Relaxed surfaces of NaInMg2Te4 (I-42m)

Miller indices refer to the conventional cell with roughly a = 6.7 Å, c = 12.6 Å. A slab's termination, or an adsorbate's site, needn't be the most stable one. Unless it was free, the lattice is the bulk crystal's, which may come from another functional.

A (110) slab (3 In, 6 Mg, 3 Na and 12 Te atoms), relaxed in r2SCAN+rVV10 with the first 8 atoms held:
24
Lattice="7.8592 0 0 -2.1071 7.5715 0 0 0 26.832" pbc="T T F"
Te 4.191 2.787 12.164
Mg 3.93 0 12.29
Mg -1.054 3.786 12.29
Te -0.792 6.572 12.417
In 0 0 14.668
Te 0.047 2.791 14.668
Na 2.876 3.786 14.668
Te 3.075 6.778 14.668
Te -0.777 6.561 7.025
Te 4.118 2.843 7.537
Mg 3.557 0.114 8.01
Mg 6.596 4.115 8.01
Na -1.943 7.447 9.673
In 2.894 3.772 9.875
Te 0.236 2.885 9.981
Te 3.035 6.571 9.981
Te -0.769 6.555 16.899
Mg -1.043 3.76 17.07
Mg 1.85 7.568 17.07
Te 4.174 2.8 17.212
In 2.414 4.136 18.854
Na -2.071 7.544 19.432
Te 0.039 3.047 19.521
Te 2.827 6.717 19.521

A (102) slab (5 In, 10 Mg, 5 Na and 20 Te atoms), relaxed in r2SCAN+rVV10:
40
Lattice="6.7236 0 0 0 18.3707 0 0 0 24.2307" pbc="T T F"
Te 2.164 8.655 7.055
Te 1.326 4.311 7.346
Te 1.597 17.565 7.291
Na 3.091 1.878 7.372
Te 1.674 13.067 7.682
Mg 3.026 6.226 8.075
Mg 3.002 15.447 8.192
In 3.124 10.816 8.319
Na 0.152 8.415 9.391
Te 5.165 1.629 9.642
In 0.109 17.763 9.6
Te 5.26 15.397 9.729
Mg 0.17 3.873 9.765
Te 5.068 6.05 9.89
Mg 0.071 13.091 9.991
Te 5.141 10.835 10.166
Mg 3.427 1.544 11.821
Te 1.672 17.701 11.953
Te 1.755 3.772 12.133
In 3.394 6.067 12.115
Te 1.755 8.361 12.098
Na 3.451 15.252 12.115
Te 1.672 12.803 12.277
Mg 3.427 10.589 12.41
Te 5.141 1.298 14.064
Mg 0.071 17.413 14.239
Te 5.068 6.083 14.34
Mg 0.17 8.261 14.465
Te 5.26 15.107 14.502
Te 5.165 10.504 14.589
In 0.109 12.741 14.631
Na 0.152 3.718 14.84
In 3.124 1.318 15.912
Mg 3.002 15.057 16.038
Mg 3.026 5.907 16.155
Te 1.674 17.437 16.549
Te 1.326 7.822 16.885
Na 3.091 10.255 16.858
Te 1.597 12.939 16.94
Te 2.164 3.479 17.176

A (101) slab (6 In, 12 Mg, 6 Na and 24 Te atoms), relaxed in r2SCAN+rVV10 with the first 26 atoms held:
48
Lattice="7.8592 0 0 -2.1071 12.1549 0 0 0 32.5892" pbc="T T F"
Mg 3.93 5.579 11.852
Mg -1.054 11.656 11.852
Te -0.047 1.98 12.555
Te 2.829 8.058 12.555
Na 4.983 1.361 13.333
Na 0 7.438 13.333
Te 3.668 3.942 14.111
Te -1.315 10.019 14.111
Mg 1.054 3.221 14.814
Mg 3.93 9.298 14.814
Te -0.199 5.574 15.674
Te 2.677 11.652 15.674
In 4.983 5.08 16.295
In 0 11.158 16.295
Te 0.792 1.386 16.915
Te 3.668 7.464 16.915
Mg 6.037 0.862 17.775
Mg 1.054 6.94 17.775
Te 4.937 3.341 18.478
Te -0.047 9.419 18.478
Na 2.107 2.722 19.256
Na 4.983 8.8 19.256
Te 0.792 5.303 20.034
Te 3.668 11.38 20.034
Mg 6.037 4.582 20.737
Mg 1.054 10.659 20.737
Te 1.436 8.866 8.055
Na -0.292 11.717 8.132
Te 7.019 2.164 8.162
Mg 4.704 2.293 9.549
Mg -0.703 8.045 9.503
Te 2.894 4.393 9.567
Te 5.513 10.239 9.794
In 0.313 3.545 10.232
In 2.798 9.719 10.285
Te 3.637 0.065 10.868
Te 6.651 5.85 11.022
Te 4.601 6.882 21.556
Te 1.929 0.82 21.766
In 6.986 0.448 22.286
In 1.915 6.391 22.373
Te 0.675 8.888 22.868
Te 5.895 2.922 22.99
Mg 3.14 2.983 23.036
Mg 5.777 8.783 23.111
Na 1.699 11.368 24.277
Te 1.781 4.74 24.511
Te 4.733 10.893 24.465

A (103) slab (6 In, 12 Mg, 6 Na and 24 Te atoms), relaxed in r2SCAN+rVV10 with the first 18 atoms held:
48
Lattice="12.3362 0 0 3.6646 12.9383 0 0 0 25.4551" pbc="T T F"
Na 6.839 1.557 10.955
Na 8.672 8.026 10.955
Te 9.607 2.613 11.425
Te 11.439 9.082 11.425
Mg 11.175 0.329 11.841
Mg 13.007 6.798 11.841
Te 1.469 1.238 12.163
Te 3.302 7.707 12.163
In 5.007 5.57 12.728
In 6.839 12.039 12.728
Te 5.748 0.026 13.292
Te 7.58 6.496 13.292
Mg 9.343 4.342 13.614
Mg 11.175 10.811 13.614
Te 11.876 5.464 14.03
Te 13.708 11.933 14.03
Na 1.342 3.114 14.5
Na 3.175 9.583 14.5
Na 4.961 11.285 7.362
Te 4.723 8.069 7.633
Te 2.719 1.105 7.703
Te 8.713 6.232 8.414
Te 10.652 12.701 8.391
Mg 5.966 5.987 8.795
Mg 7.988 12.348 8.977
Te 13.107 5.116 9.578
Te 14.967 11.564 9.62
In 10.433 4.589 9.66
In 12.29 11.018 9.666
Mg 2.349 2.719 9.876
Mg 4.218 9.199 10.013
Te 4.949 3.953 10.428
Te 6.82 10.354 10.505
Te 5.994 10.571 14.943
Te 4.189 4.184 15.032
Mg 7.63 8.237 15.448
Mg 5.731 1.757 15.57
In 10.289 1.147 15.752
In 12.258 7.518 15.832
Te 10.244 9.39 15.842
Te 8.308 2.997 15.871
Mg 5.998 12.888 16.471
Mg 4.44 6.433 16.671
Te 12.592 1.653 17.026
Te 14.558 8.084 17.079
Te 4.586 0.579 17.745
Te 6.581 7.566 17.828
Na 8.097 10.432 18.064
